Relaxed structures from a DFT study of interstitial H next to interstitial H in BN (F-43m)

They can include metastable forms, forms that only their symmetry keeps from distorting, and reference structures, such as a clean host or a free molecule. Many lattices were held, and may come from another functional. Learned potentials proposed many of the starting structures, and made any amorphous part.

A supercell with the defect (108 B, 2 H and 108 N atoms), relaxed in r2SCAN:
218
Lattice="0 10.8294 0 -10.8294 0 0 0 0 10.8294" pbc="T T T"
B -7.215 0.001 0.004
B -3.594 0.015 0.004
B -9.027 1.799 0
B -5.411 1.804 0
B -1.805 1.805 0
B -9.067 5.372 0.007
B -5.411 5.414 0.001
B -1.81 5.412 0
B -3.608 7.224 0.004
B -9.026 9.028 0.001
B -1.805 9.028 0
B -5.365 9.074 0.017
H -6.751 7.689 0.476
N -9.927 0.899 0.903
N -6.313 0.905 0.907
N -2.7 0.91 0.905
N -8.124 2.699 0.907
N -4.512 2.708 0.903
N -0.908 2.702 0.903
N -9.952 4.487 0.906
N -6.32 4.513 0.899
N -2.71 4.512 0.903
N -8.161 6.278 0.942
N -4.511 6.327 0.91
N -0.911 6.316 0.907
N -9.927 8.119 0.899
N -2.705 8.126 0.907
N -8.112 9.928 0.911
N -0.901 9.928 0.903
N -4.48 9.959 0.912
N -6.176 8.263 1.044
B -9.023 0.001 1.808
B -5.403 0.02 1.816
B -1.799 0.004 1.807
B -7.22 1.804 1.808
B -3.606 1.811 1.807
B 0 1.803 1.805
B -9.028 3.602 1.807
B -5.415 3.611 1.804
B -1.806 3.61 1.805
B -7.218 5.414 1.808
B -3.609 5.416 1.808
B -0.008 5.411 1.807
B -9.025 7.221 1.808
B -1.805 7.22 1.808
B -10.828 9.024 1.804
B -3.59 9.036 1.816
B -5.364 7.237 1.855
B -7.202 9.075 1.855
N -8.121 0.904 2.711
N -4.505 0.912 2.714
N -0.9 0.903 2.709
N -9.928 2.704 2.709
N -6.316 2.708 2.708
N -2.706 2.71 2.709
N -8.122 4.509 2.709
N -4.512 4.514 2.707
N -0.906 4.511 2.709
N -9.93 6.317 2.709
N -6.309 6.327 2.709
N -2.706 6.318 2.711
N -8.112 8.13 2.709
N -4.48 8.132 2.74
N -0.901 8.123 2.708
N -9.925 9.927 2.707
N -2.698 9.934 2.714
N -6.307 9.96 2.74
B -10.828 0.001 3.61
B -7.216 0.016 3.625
B -3.604 0.006 3.615
B -9.025 1.804 3.61
B -5.412 1.811 3.614
B -1.803 1.807 3.611
B -7.22 3.608 3.609
B -3.609 3.612 3.61
B -0.001 3.609 3.609
B -9.025 5.414 3.608
B -5.411 5.416 3.611
B -1.806 5.414 3.61
B -7.215 7.224 3.611
B -3.594 7.224 3.625
B -0.001 7.219 3.609
B -9.023 9.028 3.611
B -5.403 9.036 3.629
B -1.799 9.027 3.614
N -9.927 0.902 4.512
N -6.315 0.91 4.52
N -2.705 0.905 4.515
N -8.123 2.704 4.51
N -4.511 2.71 4.513
N -0.903 2.707 4.512
N -9.929 4.51 4.508
N -6.316 4.512 4.509
N -2.708 4.512 4.512
N -8.121 6.318 4.509
N -4.508 6.318 4.514
N -0.905 6.317 4.51
N -9.927 8.123 4.509
N -6.313 8.126 4.515
N -2.7 8.124 4.52
N -8.121 9.931 4.514
N -4.505 9.934 4.522
N -0.9 9.929 4.513
B -9.025 0.001 5.414
B -5.412 0.004 5.42
B -1.803 0.001 5.416
B -7.219 1.805 5.414
B -3.608 1.807 5.416
B 0 1.804 5.414
B -9.026 3.605 5.409
B -5.414 3.61 5.413
B -1.806 3.609 5.414
B -7.219 5.412 5.409
B -3.609 5.414 5.414
B -0.005 5.413 5.408
B -9.027 7.22 5.409
B -5.411 7.22 5.414
B -1.805 7.22 5.414
B -7.22 9.028 5.414
B -3.606 9.027 5.42
B 0 9.025 5.413
N -8.123 0.9 6.314
N -4.511 0.903 6.319
N -0.903 0.902 6.316
N -9.929 2.704 6.313
N -6.317 2.702 6.311
N -2.708 2.707 6.316
N -8.125 4.502 6.303
N -4.511 4.511 6.314
N -0.906 4.51 6.313
N -9.937 6.314 6.303
N -6.313 6.316 6.308
N -2.71 6.317 6.314
N -8.124 8.126 6.308
N -4.512 8.123 6.318
N -0.908 8.122 6.311
N -9.928 9.929 6.314
N -6.316 9.928 6.318
N -2.706 9.929 6.319
B -7.22 0 7.218
B -3.609 0.001 7.221
B -0.001 0 7.218
B -9.026 1.799 7.214
B -5.414 1.803 7.219
B -1.806 1.804 7.219
B -7.221 3.596 7.205
B -3.61 3.609 7.218
B -0.003 3.607 7.216
B -9.033 5.407 7.193
B -5.413 5.411 7.211
B -1.811 5.413 7.214
B -7.223 7.216 7.199
B -3.61 7.219 7.218
B -0.014 7.218 7.205
B -9.028 9.027 7.211
B -5.415 9.024 7.221
B -1.806 9.025 7.219
N -9.929 0.899 8.12
N -6.316 0.899 8.122
N -2.708 0.902 8.122
N -8.125 2.693 8.112
N -4.511 2.704 8.121
N -0.906 2.704 8.12
N -9.933 4.506 8.116
N -6.313 4.487 8.097
N -2.711 4.51 8.12
N -8.132 6.307 8.05
N -4.51 6.317 8.118
N -0.916 6.314 8.111
N -9.953 8.126 8.097
N -6.32 8.119 8.122
N -2.711 8.123 8.122
N -8.122 9.929 8.119
N -4.512 9.927 8.123
N -0.906 9.929 8.121
B -5.412 0.001 9.026
B -1.806 0.001 9.024
B -7.219 1.799 9.021
B -3.609 1.804 9.024
B -0.005 1.799 9.023
B -9.032 3.584 9.016
B -5.413 3.602 9.02
B -1.811 3.605 9.022
B -7.212 5.372 8.981
B -3.611 5.414 9.023
B -0.026 5.407 9.016
B -9.068 7.227 8.981
B -5.412 7.221 9.023
B -1.81 7.22 9.021
B -7.218 9.028 9.023
B -3.609 9.028 9.026
B -0.008 9.027 9.02
B -9.025 10.828 9.023
H -8.21 6.229 9.839
N -8.121 0.899 9.928
N -4.508 0.904 9.928
N -0.905 0.9 9.926
N -9.937 2.693 9.924
N -6.313 2.699 9.925
N -2.71 2.704 9.926
N -8.132 4.441 9.917
N -4.51 4.509 9.927
N -0.916 4.502 9.924
N -9.998 6.307 9.917
N -6.278 6.277 9.887
N -2.711 6.318 9.928
N -4.511 8.13 9.937
N -0.911 8.126 9.925
N -8.162 8.161 9.887
N -9.93 9.929 9.927
N -6.309 9.928 9.937
N -2.706 9.931 9.928
B -7.58 6.859 10.468
B -0.001 0 10.828
B -7.223 3.589 10.825
B -3.61 3.608 10.828
B -0.014 3.596 10.827
B -0.02 7.216 10.825
